Relaxed surfaces of Zr5C4 (P-1)

Miller indices refer to the conventional cell with roughly a = 5.8 Å, b = 7.4 Å, c = 7.4 Å, alpha = 90.0°, beta = 58.9°, gamma = 105.0°. A slab's termination, or an adsorbate's site, needn't be the most stable one. Unless it was free, the lattice is the bulk crystal's, which may come from another functional.

A (100) slab (24 C and 30 Zr atoms), relaxed in r2SCAN:
54
Lattice="7.4507 0 0 0.0014 7.4747 0 0 0 26.9944" pbc="T T F"
C 1.086 4.137 7.618
C 5.602 5.64 7.621
Zr 0.382 6.352 7.555
C 2.594 7.072 7.618
Zr 4.898 0.265 7.7
C 7.103 1.115 7.665
Zr 1.777 1.801 7.707
Zr 6.433 3.454 7.694
Zr 3.284 4.959 7.719
C 4.852 0.365 9.924
Zr 7.024 1.203 9.918
C 1.835 1.86 9.93
C 6.343 3.364 9.917
C 3.344 4.879 9.946
Zr 4.112 2.609 10.04
Zr 1.153 4.025 9.988
Zr 5.527 5.582 9.985
Zr 2.661 7.161 9.988
Zr 3.345 4.865 12.225
Zr 4.787 0.318 12.321
Zr 1.942 1.919 12.319
C 4.086 2.62 12.305
Zr 6.288 3.461 12.33
C 1.113 4.139 12.324
C 5.597 5.6 12.316
C 2.608 7.108 12.339
Zr 0.416 6.266 12.407
Zr 2.561 7.192 14.588
C 4.83 0.383 14.679
C 1.863 1.844 14.671
Zr 4.139 2.522 14.665
C 6.341 3.363 14.689
Zr 1.034 4.064 14.676
Zr 5.639 5.665 14.673
C 0.369 6.349 14.655
Zr 7.082 1.118 14.77
Zr 4.9 0.401 17.01
C 7.082 1.103 17.049
Zr 1.823 1.958 17.006
Zr 6.315 3.374 16.954
Zr 0.317 6.297 17.007
C 4.084 2.618 17.077
C 1.141 4.122 17.064
Zr 3.403 4.78 17.076
C 5.575 5.618 17.071
Zr 7.143 1.024 19.276
Zr 3.993 2.528 19.301
Zr 1.199 4.182 19.288
C 3.324 4.868 19.329
Zr 5.528 5.718 19.295
C 4.825 0.343 19.373
C 1.89 1.846 19.376
C 0.384 6.386 19.377
Zr 2.595 7.106 19.439

A (100) slab (24 C and 30 Zr atoms), relaxed in r2SCAN:
54
Lattice="7.4507 0 0 0.0014 7.4747 0 0 0 26.9466" pbc="T T F"
Zr 7.002 1.252 7.537
C 4.825 0.365 7.587
C 1.807 1.879 7.6
C 6.352 3.323 7.563
C 3.372 4.883 7.632
Zr 4.102 2.614 7.704
Zr 1.145 3.998 7.683
Zr 5.491 5.588 7.677
Zr 2.685 7.169 7.682
C 4.091 2.616 9.93
C 1.103 4.117 9.914
Zr 3.341 4.86 9.884
C 5.595 5.604 9.905
C 2.603 7.12 9.933
Zr 4.8 0.337 9.961
Zr 1.934 1.907 9.958
Zr 6.276 3.449 9.967
Zr 0.415 6.261 9.996
Zr 2.559 7.183 12.221
C 4.829 0.38 12.291
C 1.859 1.842 12.285
Zr 4.134 2.519 12.297
C 6.338 3.372 12.299
Zr 1.043 4.07 12.291
Zr 5.642 5.673 12.294
C 0.372 6.358 12.264
Zr 7.089 1.111 12.399
Zr 6.313 3.38 14.548
C 7.063 1.119 14.647
Zr 1.817 1.972 14.65
Zr 4.908 0.421 14.655
C 4.091 2.649 14.662
C 1.121 4.111 14.656
Zr 3.393 4.783 14.725
C 5.58 5.607 14.683
Zr 0.31 6.293 14.653
C 4.848 0.374 17.032
Zr 7.125 1.042 16.98
C 1.859 1.875 17.017
Zr 4.017 2.584 16.989
Zr 1.151 4.154 16.986
C 3.349 4.846 17.014
Zr 5.537 5.705 16.95
C 0.357 6.361 17.042
Zr 2.611 7.105 17.063
Zr 1.848 1.877 19.243
Zr 4.806 0.494 19.264
C 4.144 2.612 19.347
Zr 3.267 4.797 19.265
Zr 0.461 6.378 19.27
C 2.58 7.082 19.315
C 7.05 1.168 19.384
Zr 6.4 3.239 19.409
C 1.125 4.126 19.36

A (1-31) slab (40 C and 50 Zr atoms), relaxed in r2SCAN:
90
Lattice="6.6729 0 0 -3.3537 16.668 0 0 0 24.6635" pbc="T T F"
C 0.833 2.548 7.605
C 4.19 2.475 7.631
Zr -0.734 4.091 7.563
C 0.79 5.803 7.618
C 0.82 9.135 7.629
Zr 2.489 10.831 7.559
C 0.829 12.507 7.637
C 4.123 12.486 7.604
Zr 2.583 0.906 7.683
Zr 5.785 0.897 7.729
Zr -0.777 7.544 7.703
Zr 2.4 7.595 7.718
C 4.127 9.148 7.679
Zr -0.786 14.065 7.679
Zr 2.434 14.051 7.727
C 0.807 15.835 7.65
Zr 2.449 4.129 7.761
Zr -0.85 10.819 7.751
C 2.511 0.844 9.933
C 5.845 0.835 9.929
C -0.862 7.5 9.94
Zr 4.198 9.111 9.906
C -0.847 14.14 9.927
Zr 0.808 15.831 9.876
Zr 0.883 2.423 9.984
Zr 4.131 2.451 10.011
C 2.5 4.164 9.958
Zr 0.852 5.87 9.962
C 2.496 7.494 9.954
C -0.86 10.813 9.953
Zr -2.454 12.522 9.971
Zr 0.752 12.541 10.013
C 2.49 14.127 9.957
Zr -2.509 15.826 10.047
Zr 4.104 5.901 10.06
Zr 0.768 9.122 10.051
Zr 2.48 4.158 12.228
Zr 2.531 14.094 12.216
Zr 2.445 0.897 12.333
Zr 5.901 0.873 12.31
C 0.836 2.471 12.333
C 0.815 5.838 12.331
C 4.155 5.831 12.308
Zr -0.794 7.412 12.331
Zr -0.802 10.872 12.315
C 0.837 12.476 12.344
C 4.133 12.5 12.319
Zr -0.901 14.104 12.348
C -2.522 15.815 12.303
C 4.169 2.477 12.355
Zr -0.829 4.15 12.435
Zr 2.422 7.435 12.354
C 0.818 9.161 12.36
Zr 2.438 10.882 12.447
Zr 4.219 2.408 14.604
Zr 0.806 9.15 14.616
Zr -2.471 15.855 14.613
C 2.512 0.809 14.723
C 5.827 0.815 14.71
Zr 0.799 2.439 14.702
C 5.824 4.144 14.705
Zr 0.768 5.885 14.679
Zr 4.192 5.858 14.653
C -0.861 7.465 14.73
C 2.479 7.473 14.734
C -0.856 10.837 14.737
C 2.479 10.85 14.707
Zr -2.455 12.435 14.65
Zr 0.751 12.454 14.692
C -0.843 14.164 14.71
Zr 4.162 9.146 14.787
Zr 0.772 15.866 14.757
Zr 5.923 0.714 16.946
Zr -0.798 4.18 16.902
Zr 2.538 7.411 16.935
Zr 2.535 10.925 16.937
Zr -0.853 14.157 16.912
Zr 2.428 0.764 16.96
C 0.86 2.505 17.046
C 4.133 5.833 17.033
Zr -0.932 7.402 16.981
C 4.163 9.141 17.013
Zr -0.918 10.911 16.984
C 4.141 12.47 17.027
C -2.524 15.842 17.034
C 0.843 15.828 16.985
Zr 2.384 4.217 17.101
C 0.818 5.761 17.058
C 0.847 12.491 17.059
Zr 2.481 14.146 17.104

A (011) slab (16 C and 20 Zr atoms), relaxed in r2SCAN:
36
Lattice="5.7743 0 0 -0.0055 8.8366 0 0 0 24.7501" pbc="T T F"
Zr 5.084 7.875 7.646
C 3.387 0.176 8.114
Zr 0.397 4.732 8.17
C 4.404 6.018 8.541
Zr 1.498 1.521 8.64
C 5.385 2.957 9.022
Zr 2.424 7.256 9.15
C 0.466 8.57 9.43
Zr 3.438 4.127 9.621
Zr 4.333 0.967 9.953
C 1.428 5.346 10.025
C 2.406 2.182 10.523
Zr 5.29 6.66 10.577
Zr 0.531 3.567 11.079
C 3.349 7.909 11.112
Zr 1.554 0.343 11.576
C 4.314 4.735 11.597
Zr 2.485 5.96 12.11
Zr 3.284 2.876 12.64
C 1.455 4.101 13.153
Zr 4.214 8.494 13.174
C 2.419 0.927 13.638
Zr 5.238 5.27 13.671
Zr 0.479 2.177 14.173
C 3.363 6.654 14.227
C 4.34 3.491 14.725
Zr 1.436 7.87 14.797
Zr 2.331 4.709 15.129
C 5.303 0.267 15.32
Zr 3.345 1.58 15.6
C 0.384 5.88 15.729
Zr 4.271 7.316 16.11
C 1.365 2.819 16.209
Zr 5.372 4.105 16.58
C 2.382 8.66 16.636
Zr 0.685 0.961 17.104
